Relaxed structures: Fm-3m SrF2(110) on R3m MoS2(0001)

3 cells of SrF2(110) on 8 of MoS2(0001), with [001] along [10-10]; the film is strained by +3.8% and −4.7% in the plane and +0.5% along its normal. The learned potential PET-MAD placed the film on the substrate, for up to three pairs of terminations. DFT then relaxed up to 6 Å on each side of the interface, with the rest of the substrate held and the rest of the film rigid, and the same atoms of each slab alone.

The interface (54 F, 32 Mo, 64 S and 27 Sr atoms), relaxed in r2SCAN+rVV10:
177
Lattice="0 5.5037 0 -12.7102 0 0 0 0 56" pbc="T T F"
S -11.123 0.926 7.524
S -7.946 0.926 7.524
S -4.768 0.926 7.524
S -1.591 0.926 7.524
S -9.535 3.678 7.524
S -6.357 3.678 7.524
S -3.18 3.678 7.524
S -0.002 3.678 7.524
Mo -9.535 0.008 9.079
Mo -6.358 0.008 9.079
Mo -3.18 0.008 9.079
Mo -0.003 0.008 9.079
Mo -11.124 2.76 9.079
Mo -7.946 2.76 9.079
Mo -4.769 2.76 9.079
Mo -1.591 2.76 9.079
S -11.123 0.927 10.633
S -7.946 0.927 10.633
S -4.768 0.927 10.633
S -1.591 0.927 10.633
S -9.535 3.679 10.633
S -6.357 3.679 10.633
S -3.179 3.679 10.633
S -0.002 3.679 10.633
S -9.533 0 13.668
S -6.355 0 13.668
S -3.178 0 13.668
S 0 0 13.668
S -11.121 2.752 13.668
S -7.944 2.752 13.668
S -4.766 2.752 13.668
S -1.589 2.752 13.668
Mo -9.533 1.835 15.222
Mo -6.355 1.835 15.222
Mo -3.178 1.835 15.222
Mo 0 1.835 15.222
Mo -11.121 4.586 15.222
Mo -7.944 4.586 15.222
Mo -4.766 4.586 15.222
Mo -1.589 4.586 15.222
S -9.533 0 16.777
S -6.355 0 16.777
S -3.178 0 16.777
S 0 0 16.777
S -11.121 2.752 16.777
S -7.944 2.752 16.777
S -4.766 2.752 16.777
S -1.589 2.752 16.777
S -9.533 1.835 19.87
S -6.355 1.835 19.87
S -3.178 1.835 19.87
S 0 1.835 19.87
S -11.121 4.586 19.87
S -7.944 4.586 19.87
S -4.766 4.586 19.87
S -1.589 4.586 19.87
Mo -11.121 0.917 21.425
Mo -7.944 0.917 21.425
Mo -4.766 0.917 21.425
Mo -1.589 0.917 21.425
Mo -9.533 3.669 21.425
Mo -6.355 3.669 21.425
Mo -3.178 3.669 21.425
Mo 0 3.669 21.425
S -9.533 1.835 22.98
S -6.355 1.835 22.98
S -3.178 1.835 22.98
S 0 1.835 22.98
S -11.121 4.586 22.98
S -7.944 4.586 22.98
S -4.766 4.586 22.98
S -1.589 4.586 22.98
S -11.123 0.926 26.041
S -1.598 0.925 26.034
S -9.533 3.68 26.049
S -3.191 3.678 26.046
S -0.004 3.677 26.042
S -7.948 0.926 26.056
S -4.778 0.926 26.051
S -6.364 3.68 26.052
Mo -9.541 0.012 27.605
Mo -6.361 0.009 27.611
Mo -3.182 0.015 27.597
Mo -0.007 0.018 27.59
Mo -11.122 2.755 27.595
Mo -7.948 2.76 27.605
Mo -4.778 2.759 27.603
Mo -1.599 2.752 27.589
S -3.177 3.679 29.137
S -0.01 3.678 29.124
S -11.133 0.927 29.161
S -7.952 0.924 29.172
S -4.769 0.925 29.169
S -1.593 0.929 29.156
S -9.543 3.68 29.15
S -6.362 3.681 29.16
F -10.374 2.357 32.103
F -6.133 2.351 32.094
F -1.897 2.362 32.111
F -10.375 4.987 32.102
F -6.132 4.986 32.106
F -1.896 4.987 32.101
Sr -8.25 3.671 32.202
Sr -4.02 3.671 32.226
Sr -12.488 3.672 32.253
Sr -10.365 0.921 34.083
Sr -6.137 0.921 34.081
Sr -1.9 0.92 34.086
F -8.251 2.281 34.14
F -8.252 5.063 34.139
F -12.488 2.272 34.169
F -4.019 2.277 34.154
F -12.489 5.074 34.168
F -4.016 5.068 34.153
F -10.367 2.312 36.169
F -6.136 2.312 36.168
F -1.899 2.313 36.171
Sr -12.488 3.673 36.205
Sr -8.252 3.673 36.195
Sr -4.017 3.673 36.2
F -10.367 5.035 36.17
F -6.136 5.036 36.168
F -1.899 5.034 36.172
Sr -10.371 0.922 38.222
Sr -6.134 0.922 38.222
Sr -1.897 0.922 38.222
F -12.489 2.283 38.222
F -8.253 2.283 38.222
F -4.016 2.283 38.222
F -12.489 5.063 38.222
F -8.252 5.063 38.222
F -4.016 5.063 38.222
F -10.371 2.311 40.273
F -6.134 2.311 40.273
F -1.897 2.311 40.273
Sr -12.489 3.674 40.273
Sr -8.252 3.674 40.273
Sr -4.016 3.674 40.273
F -10.371 5.035 40.273
F -6.134 5.035 40.273
F -1.897 5.035 40.273
Sr -10.371 0.922 42.325
Sr -6.134 0.922 42.325
Sr -1.897 0.922 42.325
F -12.489 2.283 42.325
F -8.253 2.283 42.325
F -4.016 2.283 42.325
F -12.489 5.063 42.325
F -8.252 5.063 42.325
F -4.016 5.063 42.325
F -10.37 2.307 44.388
F -6.133 2.307 44.388
F -1.896 2.307 44.388
Sr -12.49 3.674 44.359
Sr -8.253 3.674 44.359
Sr -4.017 3.674 44.359
F -10.37 5.036 44.387
F -6.133 5.036 44.387
F -1.897 5.036 44.387
F -12.49 2.279 46.411
F -8.253 2.279 46.411
F -4.016 2.279 46.411
F -12.489 5.067 46.409
F -8.253 5.067 46.409
F -4.016 5.067 46.409
Sr -10.373 0.922 46.476
Sr -6.136 0.922 46.476
Sr -1.899 0.922 46.476
Sr -12.49 3.672 48.339
Sr -8.253 3.672 48.339
Sr -4.016 3.672 48.339
F -10.37 4.971 48.444
F -6.133 4.971 48.444
F -1.896 4.971 48.444
F -10.369 2.369 48.453
F -6.133 2.369 48.453
F -1.896 2.369 48.453

The strained slab of Fm-3m SrF2(110) alone (54 F and 27 Sr atoms), relaxed in r2SCAN+rVV10:
81
Lattice="0 5.5037 0 -12.7102 0 0 0 0 30.24" pbc="T T F"
F -10.37 2.38 6.941
F -6.133 2.38 6.941
F -1.896 2.38 6.941
F -10.37 4.981 6.948
F -6.133 4.981 6.948
F -1.897 4.981 6.948
Sr -12.489 3.683 7.054
Sr -8.252 3.683 7.054
Sr -4.016 3.683 7.054
Sr -10.372 0.932 8.917
Sr -6.136 0.932 8.917
Sr -1.899 0.932 8.917
F -12.49 2.29 8.983
F -8.253 2.29 8.983
F -4.016 2.29 8.983
F -12.489 5.078 8.984
F -8.252 5.078 8.984
F -4.016 5.078 8.984
F -10.37 2.318 11.006
F -6.134 2.318 11.006
F -1.897 2.318 11.006
Sr -12.49 3.684 11.033
Sr -8.254 3.684 11.033
Sr -4.017 3.684 11.033
F -10.371 5.047 11.007
F -6.134 5.047 11.007
F -1.897 5.047 11.007
Sr -10.371 0.932 13.068
Sr -6.134 0.932 13.068
Sr -1.898 0.932 13.068
F -12.49 2.293 13.068
F -8.253 2.293 13.068
F -4.016 2.293 13.068
F -12.489 5.073 13.068
F -8.252 5.073 13.068
F -4.016 5.073 13.068
F -10.371 2.321 15.12
F -6.134 2.321 15.12
F -1.897 2.321 15.12
Sr -12.489 3.684 15.12
Sr -8.253 3.684 15.12
Sr -4.016 3.684 15.12
F -10.371 5.045 15.12
F -6.134 5.045 15.12
F -1.898 5.045 15.12
Sr -10.371 0.932 17.171
Sr -6.134 0.932 17.171
Sr -1.898 0.932 17.171
F -12.49 2.293 17.171
F -8.253 2.293 17.171
F -4.016 2.293 17.171
F -12.489 5.073 17.171
F -8.252 5.073 17.171
F -4.016 5.073 17.171
F -10.37 2.317 19.235
F -6.133 2.317 19.235
F -1.897 2.317 19.235
Sr -12.49 3.684 19.205
Sr -8.254 3.684 19.205
Sr -4.017 3.684 19.205
F -10.37 5.046 19.233
F -6.134 5.046 19.233
F -1.897 5.046 19.233
Sr -10.373 0.932 21.322
Sr -6.136 0.932 21.322
Sr -1.9 0.932 21.322
F -12.49 2.289 21.257
F -8.253 2.289 21.257
F -4.017 2.289 21.257
F -12.49 5.077 21.256
F -8.253 5.077 21.256
F -4.016 5.077 21.256
Sr -12.49 3.682 23.185
Sr -8.253 3.682 23.185
Sr -4.016 3.682 23.185
F -10.37 2.379 23.299
F -6.133 2.379 23.299
F -1.896 2.379 23.299
F -10.37 4.981 23.29
F -6.133 4.981 23.29
F -1.897 4.981 23.29
